Relaxed surfaces of GaAlO3 (R-3)

Miller indices refer to the conventional cell with roughly a = 4.9 Å, c = 13.2 Å. A slab's termination, or an adsorbate's site, needn't be the most stable one. Unless it was free, the lattice is the bulk crystal's, which may come from another functional.

A (0001) slab (4 Al, 4 Ga and 12 O atoms), relaxed in r2SCAN:
20
Lattice="4.8685 0 0 -2.4342 4.2162 0 0 0 22.1033" pbc="T T F"
Ga 0 0 7.6
O 1.76 0.037 7.767
O 3.956 1.506 7.767
O 1.586 2.673 7.767
Al 0 2.811 8.652
Al 2.434 1.405 8.895
O 0.784 1.52 9.892
O -1.51 2.777 9.892
O 0.725 4.135 9.892
Ga 0 0 10.77
Ga 0 2.811 11.333
O 1.51 0.034 12.211
O 4.084 1.29 12.211
O 1.709 2.892 12.211
Al 2.434 1.405 13.208
Al 0 0 13.451
O 3.282 0.138 14.337
O 0.912 1.305 14.337
O 3.108 2.774 14.337
Ga 0 2.811 14.503

A (0001) slab with OH added as an adsorbate (12 Al, 12 Ga, 1 H and 37 O atoms, net moment 1 μB), relaxed in r2SCAN with the first 30 atoms held:
62
Lattice="0 8.4325 0 -7.3027 4.2162 0 0 0 22.1033" pbc="T T F"
Ga 0 0 6.35
Ga -2.434 4.216 6.35
Ga -4.868 8.432 6.35
O -0.912 1.506 6.517
O -3.282 2.673 6.517
O -5.542 4.253 6.517
O -0.674 4.253 6.517
O -3.346 5.722 6.517
O -5.717 6.889 6.517
O -0.848 6.889 6.517
O -3.108 8.469 6.517
O -5.781 9.939 6.517
Al -4.868 2.811 7.402
Al 0 2.811 7.402
Al -2.434 7.027 7.402
Al -2.434 1.405 7.645
Al -4.868 5.622 7.645
Al 0 5.622 7.645
O -1.51 2.777 8.642
O -4.143 4.135 8.642
O -6.518 5.737 8.642
O -1.65 5.737 8.642
O -3.944 6.993 8.642
O -6.577 8.352 8.642
O -1.709 8.352 8.642
O -4.084 9.953 8.642
O -6.378 11.209 8.642
Ga 0 0 9.52
Ga -2.434 4.216 9.52
Ga -4.868 8.432 9.52
Ga -4.835 2.801 10.112
Ga -7.292 7.043 10.085
Ga -2.44 7.042 10.084
O -3.123 2.925 10.934
O -0.718 7.143 10.944
O -5.651 9.712 10.911
O -0.778 1.313 10.962
O -5.781 4.247 10.992
O -0.914 4.274 10.95
O -3.213 5.535 10.976
O -5.59 7.111 10.981
O -3.347 8.485 10.968
Al -7.283 9.851 11.879
Al -2.447 1.454 11.974
Al -4.84 5.636 12.027
Al -0.018 0.081 12.186
Al -2.43 4.251 12.208
Al -4.847 8.496 12.213
O -6.45 11.271 12.89
O -3.949 9.814 13.044
O -1.732 2.817 13.088
O -3.993 4.371 13.088
O -6.391 5.558 13.109
O -1.468 5.59 13.063
O -4.194 7.039 13.114
O -6.444 8.637 13.075
O -1.563 8.595 13.106
Ga -7.276 7.088 13.268
Ga -2.435 7.062 13.264
Ga -4.732 2.848 13.773
O -5.163 11.2 15.517
H -5.343 3.641 15.875

A (0001) slab (12 Al, 12 Ga and 36 O atoms), relaxed in r2SCAN with the first 30 atoms held:
60
Lattice="0 8.4325 0 -7.3027 4.2162 0 0 0 22.1033" pbc="T T F"
Ga 0 0 6.35
Ga -2.434 4.216 6.35
Ga -4.868 8.432 6.35
O -0.912 1.506 6.517
O -3.282 2.673 6.517
O -5.542 4.253 6.517
O -0.674 4.253 6.517
O -3.346 5.722 6.517
O -5.717 6.889 6.517
O -0.848 6.889 6.517
O -3.108 8.469 6.517
O -5.781 9.939 6.517
Al -4.868 2.811 7.402
Al 0 2.811 7.402
Al -2.434 7.027 7.402
Al -2.434 1.405 7.645
Al -4.868 5.622 7.645
Al 0 5.622 7.645
O -1.51 2.777 8.642
O -4.143 4.135 8.642
O -6.518 5.737 8.642
O -1.65 5.737 8.642
O -3.944 6.993 8.642
O -6.577 8.352 8.642
O -1.709 8.352 8.642
O -4.084 9.953 8.642
O -6.378 11.209 8.642
Ga 0 0 9.52
Ga -2.434 4.216 9.52
Ga -4.868 8.432 9.52
Ga -4.867 2.811 10.083
Ga -7.302 7.027 10.082
Ga -2.433 7.027 10.083
O -0.782 1.29 10.961
O -3.159 2.892 10.963
O -5.79 4.251 10.961
O -0.923 4.251 10.962
O -3.217 5.507 10.962
O -5.592 7.109 10.962
O -0.724 7.109 10.962
O -3.357 8.467 10.963
O -5.651 9.724 10.961
Al -2.432 1.405 11.96
Al -4.866 5.623 11.959
Al -7.301 9.839 11.96
Al -7.301 4.217 12.201
Al -2.431 4.217 12.201
Al -4.866 8.432 12.201
O -1.759 2.774 13.088
O -4.017 4.356 13.087
O -6.388 5.521 13.087
O -1.519 5.522 13.087
O -4.192 6.991 13.088
O -6.452 8.571 13.087
O -1.583 8.571 13.088
O -3.954 9.737 13.087
O -6.626 11.207 13.085
Ga -4.865 2.812 13.246
Ga -7.3 7.028 13.253
Ga -2.432 7.028 13.253

A (0001) slab (12 Al, 12 Ga and 36 O atoms), relaxed in HSE06+D4 with the first 30 atoms held:
60
Lattice="0 8.4325 0 -7.3027 4.2162 0 0 0 22.1033" pbc="T T F"
Ga 0 0 6.35
Ga -2.434 4.216 6.35
Ga -4.868 8.432 6.35
O -0.912 1.506 6.517
O -3.282 2.673 6.517
O -5.542 4.253 6.517
O -0.674 4.253 6.517
O -3.346 5.722 6.517
O -5.717 6.889 6.517
O -0.848 6.889 6.517
O -3.108 8.469 6.517
O -5.781 9.939 6.517
Al -4.868 2.811 7.402
Al 0 2.811 7.402
Al -2.434 7.027 7.402
Al -2.434 1.405 7.645
Al -4.868 5.622 7.645
Al 0 5.622 7.645
O -1.51 2.777 8.642
O -4.143 4.135 8.642
O -6.518 5.737 8.642
O -1.65 5.737 8.642
O -3.944 6.993 8.642
O -6.577 8.352 8.642
O -1.709 8.352 8.642
O -4.084 9.953 8.642
O -6.378 11.209 8.642
Ga 0 0 9.52
Ga -2.434 4.216 9.52
Ga -4.868 8.432 9.52
Ga -4.868 2.811 10.059
Ga 0 2.811 10.059
Ga -2.434 7.027 10.059
O -0.782 1.292 10.937
O -3.162 2.893 10.937
O -5.793 4.247 10.937
O -0.924 4.247 10.937
O -3.216 5.508 10.937
O -5.597 7.109 10.937
O -0.728 7.109 10.937
O -3.359 8.463 10.937
O -5.65 9.725 10.937
Al -2.434 1.405 11.925
Al -4.868 5.622 11.925
Al 0 5.622 11.925
Al 0 0 12.173
Al -2.434 4.216 12.173
Al -4.868 8.432 12.173
O -1.76 2.773 13.047
O -4.022 4.354 13.047
O -6.39 5.522 13.047
O -1.522 5.522 13.047
O -4.194 6.989 13.047
O -6.456 8.57 13.047
O -1.587 8.57 13.047
O -3.956 9.738 13.047
O -6.628 11.205 13.047
Ga -4.868 2.811 13.193
Ga 0 2.811 13.193
Ga -2.434 7.027 13.193

A (0001) slab with OH added as an adsorbate (12 Al, 12 Ga, 1 H and 37 O atoms, net moment 1 μB), relaxed in HSE06+D4 with the first 30 atoms held:
62
Lattice="0 8.4325 0 -7.3027 4.2162 0 0 0 22.1033" pbc="T T F"
Ga 0 0 6.35
Ga -2.434 4.216 6.35
Ga -4.868 8.432 6.35
O -0.912 1.506 6.517
O -3.282 2.673 6.517
O -5.542 4.253 6.517
O -0.674 4.253 6.517
O -3.346 5.722 6.517
O -5.717 6.889 6.517
O -0.848 6.889 6.517
O -3.108 8.469 6.517
O -5.781 9.939 6.517
Al -4.868 2.811 7.402
Al 0 2.811 7.402
Al -2.434 7.027 7.402
Al -2.434 1.405 7.645
Al -4.868 5.622 7.645
Al 0 5.622 7.645
O -1.51 2.777 8.642
O -4.143 4.135 8.642
O -6.518 5.737 8.642
O -1.65 5.737 8.642
O -3.944 6.993 8.642
O -6.577 8.352 8.642
O -1.709 8.352 8.642
O -4.084 9.953 8.642
O -6.378 11.209 8.642
Ga 0 0 9.52
Ga -2.434 4.216 9.52
Ga -4.868 8.432 9.52
Ga -4.837 2.806 10.096
Ga -7.29 7.042 10.059
Ga -2.443 7.043 10.061
O -0.781 1.318 10.935
O -3.126 2.93 10.911
O -0.916 4.269 10.923
O -0.721 7.144 10.927
O -3.348 8.484 10.945
O -5.654 9.717 10.89
O -5.794 4.23 10.992
O -3.213 5.539 10.953
O -5.595 7.115 10.957
Al -7.291 9.841 11.827
Al -2.45 1.459 11.937
Al -4.847 5.637 11.993
Al -0.024 0.099 12.153
Al -2.43 4.257 12.18
Al -4.852 8.502 12.186
O -6.435 11.28 12.867
O -1.735 2.821 13.05
O -1.462 5.6 13.018
O -6.451 8.646 13.035
O -3.95 9.82 13
O -3.991 4.378 13.052
O -6.396 5.568 13.071
O -4.198 7.042 13.075
O -1.564 8.596 13.065
Ga -7.279 7.097 13.219
Ga -2.44 7.065 13.199
Ga -4.67 2.853 13.781
O -5.045 11.201 15.517
H -5.174 3.635 15.904
